Relaxed structures: P-6m2 NbN(10-10) on Pn-3m SiC2N4(100)

5 cells of NbN(10-10) on 1 of SiC2N4(100), with [2-423] along [010]; the film is strained by +3.4% and +0.7% in the plane and −1.0% along its normal. The learned potential PET-MAD placed the film on the substrate, for up to three pairs of terminations. DFT then relaxed up to 6 Å on each side of the interface, with the rest of the substrate held and the rest of the film rigid, and the same atoms of each slab alone.

The strained slab of P-6m2 NbN(10-10) alone (25 N and 25 Nb atoms), relaxed in r2SCAN+rVV10:
50
Lattice="6.6394 0 0 0 6.6394 0 0 0 24" pbc="T T F"
N 6.419 0.11 6.674
N 3.763 1.438 6.674
N 1.107 2.766 6.674
N 5.091 4.093 6.674
N 2.435 5.421 6.674
Nb 1.771 0.774 7.237
Nb 5.755 2.102 7.237
Nb 3.099 3.43 7.237
Nb 0.443 4.758 7.237
Nb 4.427 6.086 7.237
N 5.091 0.773 9.006
N 2.435 2.101 9.006
N 6.419 3.429 9.006
N 3.763 4.757 9.006
N 1.107 6.085 9.006
Nb 3.099 0.109 9.828
Nb 0.443 1.437 9.828
Nb 4.427 2.765 9.828
Nb 1.771 4.093 9.828
Nb 5.755 5.421 9.828
N 6.42 0.109 11.527
N 3.764 1.437 11.527
N 1.108 2.765 11.527
N 5.092 4.093 11.527
N 2.436 5.42 11.527
Nb 1.769 0.774 12.367
Nb 5.752 2.102 12.367
Nb 3.097 3.429 12.367
Nb 0.441 4.757 12.367
Nb 4.424 6.085 12.367
N 5.089 0.773 14.047
N 2.433 2.1 14.047
N 6.417 3.428 14.047
N 3.761 4.756 14.047
N 1.105 6.084 14.047
Nb 3.097 0.11 14.902
Nb 0.441 1.438 14.902
Nb 4.425 2.765 14.902
Nb 1.769 4.093 14.902
Nb 5.753 5.421 14.902
N 6.416 0.11 16.596
N 3.76 1.438 16.596
N 1.104 2.766 16.596
N 5.088 4.094 16.596
N 2.432 5.421 16.596
Nb 1.769 0.771 17.37
Nb 5.753 2.099 17.37
Nb 3.097 3.427 17.37
Nb 0.442 4.755 17.37
Nb 4.425 6.083 17.37
